Relaxed point defects in ThZrBe2Si2 (P-3m1)

Each is one defect in a periodic cell, named by the atoms that it adds and removes. Nearby atoms may have rearranged, and its site needn't be the most stable one. Unless it was free, the lattice is the bulk crystal's, which may come from another functional.

One Th vacancy (Be18Si18Th8Zr9), relaxed in r2SCAN:
53
Lattice="5.7345 -3.3108 -7.9333 0 6.6216 -7.9333 5.7345 3.3108 7.9333" pbc="T T T"
Zr 5.734 3.311 -11.896
Be 5.734 1.09 -10.156
Be 3.811 4.421 -10.156
Be 7.658 4.421 -10.156
Si 5.734 -1.128 -10.075
Si 3.824 2.208 -10.103
Si 7.645 2.208 -10.103
Si 1.891 5.53 -10.075
Si 5.734 5.516 -10.103
Si 9.578 5.53 -10.075
Th 3.834 -0.019 -7.933
Th 1.9 3.33 -7.933
Th 5.734 3.311 -7.925
Si 5.734 1.095 -5.759
Si 3.815 4.419 -5.759
Si 7.654 4.419 -5.759
Be 5.734 -1.106 -5.671
Be 3.82 2.205 -5.739
Be 7.649 2.205 -5.739
Be 1.91 5.519 -5.671
Be 5.734 5.522 -5.739
Be 9.559 5.519 -5.671
Zr 3.816 -0.012 -3.967
Zr 7.653 -0.012 -3.967
Zr 1.898 3.311 -3.967
Zr 5.734 3.311 -3.967
Zr 9.571 3.311 -3.967
Zr 3.816 6.633 -3.967
Zr 7.653 6.633 -3.967
Be 1.91 1.103 -2.262
Be 9.559 1.103 -2.262
Be 5.734 7.727 -2.262
Be 5.734 1.1 -2.195
Si 3.815 2.203 -2.175
Si 7.654 2.203 -2.175
Be 3.82 4.416 -2.195
Be 7.649 4.416 -2.195
Si 5.734 5.527 -2.175
Th 3.801 0 0
Th 7.668 0 0
Th 1.9 3.292 0
Th 5.734 3.311 -0.008
Th 3.834 6.641 0
Si 1.891 1.092 2.142
Si 9.578 1.092 2.142
Si 5.734 7.749 2.142
Si 5.734 1.105 2.17
Be 3.811 2.2 2.223
Be 7.658 2.2 2.223
Si 3.824 4.414 2.17
Si 7.645 4.414 2.17
Be 5.734 5.532 2.223
Zr 5.734 3.311 3.963

One Zr vacancy (Be18Si18Th9Zr8), relaxed in r2SCAN:
53
Lattice="5.7345 -3.3108 -7.9333 0 6.6216 -7.9333 5.7345 3.3108 7.9333" pbc="T T T"
Th 5.734 3.311 -15.812
Be 5.734 1.102 -10.236
Si 3.814 2.202 -10.186
Si 7.655 2.202 -10.186
Be 3.821 4.415 -10.236
Be 7.648 4.415 -10.236
Si 5.734 5.528 -10.186
Si 5.734 -1.108 -10.102
Si 1.908 5.52 -10.102
Si 9.561 5.52 -10.102
Th 5.734 3.311 -7.987
Th 3.827 0 -7.933
Th 7.642 0 -7.933
Th 1.914 3.314 -7.933
Th 9.555 3.314 -7.933
Th 3.821 6.618 -7.933
Th 7.648 6.618 -7.933
Si 5.734 1.108 -5.765
Si 3.827 4.412 -5.765
Si 7.642 4.412 -5.765
Be 3.825 2.209 -5.74
Be 7.644 2.209 -5.74
Be 5.734 5.515 -5.74
Be 5.734 -1.102 -5.63
Be 1.913 5.517 -5.63
Be 9.556 5.517 -5.63
Zr 3.789 0.058 -3.967
Zr 7.68 0.058 -3.967
Zr 1.945 3.253 -3.967
Zr 5.734 3.311 -3.968
Zr 9.524 3.253 -3.967
Zr 3.89 6.622 -3.967
Zr 7.579 6.622 -3.967
Be 1.909 1.102 -2.193
Be 5.734 1.103 -2.19
Be 9.56 1.102 -2.193
Si 3.824 2.208 -2.153
Si 7.645 2.208 -2.153
Be 3.822 4.415 -2.19
Be 7.646 4.415 -2.19
Si 5.734 5.516 -2.153
Be 5.734 7.728 -2.193
Th 5.734 3.311 0
Si 5.734 1.105 2.153
Be 3.822 2.207 2.19
Be 7.646 2.207 2.19
Si 3.824 4.414 2.153
Si 7.645 4.414 2.153
Be 5.734 5.519 2.19
Si 1.92 1.109 2.253
Si 9.549 1.109 2.253
Si 5.734 7.715 2.253
Zr 5.734 3.311 3.968

One Be vacancy (Be17Si18Th9Zr9), relaxed in r2SCAN:
53
Lattice="5.7345 -3.3108 -7.9333 0 6.6216 -7.9333 5.7345 3.3108 7.9333" pbc="T T T"
Zr 5.734 3.299 -11.909
Be 5.734 1.105 -10.151
Be 3.824 4.415 -10.152
Be 7.645 4.415 -10.152
Si 5.734 -1.104 -10.075
Si 3.827 2.21 -10.115
Si 7.642 2.21 -10.115
Si 1.916 5.52 -10.115
Si 5.734 5.518 -10.131
Si 9.553 5.52 -10.115
Th 1.911 3.31 -7.933
Th 5.734 3.306 -7.927
Si 3.819 4.412 -5.758
Si 7.649 4.412 -5.758
Si 5.734 1.044 -5.747
Be 3.841 2.201 -5.72
Be 7.628 2.201 -5.72
Be 1.915 5.536 -5.72
Be 5.734 5.518 -5.72
Be 9.554 5.536 -5.72
Zr 3.813 0.006 -3.975
Zr 7.656 0.006 -3.975
Zr 1.906 3.308 -3.964
Zr 5.734 3.306 -3.978
Zr 9.563 3.308 -3.964
Zr 3.819 6.624 -3.978
Zr 7.65 6.624 -3.978
Be 1.913 1.103 -2.217
Be 5.734 1.103 -2.219
Be 9.556 1.103 -2.217
Si 3.823 2.203 -2.181
Si 7.646 2.203 -2.181
Be 3.817 4.411 -2.198
Be 7.652 4.411 -2.198
Si 5.734 5.518 -2.185
Be 5.734 7.732 -2.198
Th 3.819 0.002 0.006
Th 7.65 0.002 0.006
Th 1.924 3.318 -0.006
Th 5.734 3.311 0
Th 9.545 3.318 -0.006
Th 3.824 6.621 0
Th 5.734 9.918 -0.006
Si 1.86 1.133 2.186
Si 5.734 1.108 2.175
Si 9.609 1.133 2.186
Be 3.809 2.195 2.213
Be 7.66 2.195 2.213
Si 3.82 4.413 2.169
Si 7.649 4.413 2.169
Be 5.734 5.518 2.217
Si 5.734 7.728 2.169
Zr 5.734 3.317 3.969

One Si vacancy (Be18Si17Th9Zr9), relaxed in r2SCAN:
53
Lattice="5.7345 -3.3108 -7.9333 0 6.6216 -7.9333 5.7345 3.3108 7.9333" pbc="T T T"
Zr 5.734 3.29 -11.893
Be 3.846 4.428 -10.171
Be 7.623 4.428 -10.171
Si 5.734 -1.104 -10.11
Be 5.734 1.103 -10.139
Si 3.826 2.23 -10.107
Si 7.643 2.23 -10.107
Si 1.933 5.509 -10.107
Si 9.536 5.509 -10.107
Th 1.917 3.314 -7.937
Th 5.734 3.31 -7.939
Th 9.552 3.314 -7.937
Si 3.821 4.413 -5.762
Si 7.648 4.413 -5.762
Be 5.734 -1.104 -5.68
Si 5.734 1.108 -5.745
Be 3.823 2.208 -5.708
Be 7.646 2.208 -5.708
Be 1.912 5.518 -5.708
Be 5.734 5.518 -5.739
Be 9.557 5.518 -5.708
Zr 3.805 0.01 -3.96
Zr 7.664 0.01 -3.96
Zr 1.917 3.314 -3.96
Zr 5.734 3.315 -3.963
Zr 9.552 3.314 -3.96
Zr 3.826 6.62 -3.963
Zr 7.643 6.62 -3.963
Be 1.911 1.104 -2.205
Be 5.734 1.077 -2.238
Be 9.558 1.104 -2.205
Si 3.841 2.193 -2.173
Si 7.628 2.193 -2.173
Be 3.816 4.411 -2.22
Be 7.652 4.411 -2.22
Si 5.734 5.518 -2.17
Be 5.734 7.733 -2.22
Th 3.822 0.001 -0.006
Th 7.647 0.001 -0.006
Th 1.913 3.312 -0.002
Th 5.734 3.304 -0.004
Th 9.556 3.312 -0.002
Si 1.915 1.101 2.188
Si 5.734 1.106 2.171
Si 9.554 1.101 2.188
Be 3.824 2.207 2.226
Be 7.645 2.207 2.226
Si 3.821 4.413 2.181
Si 7.648 4.413 2.181
Be 5.734 5.518 2.223
Si 5.734 7.728 2.181
Zr 5.734 3.305 3.973
Th 5.734 3.309 7.931
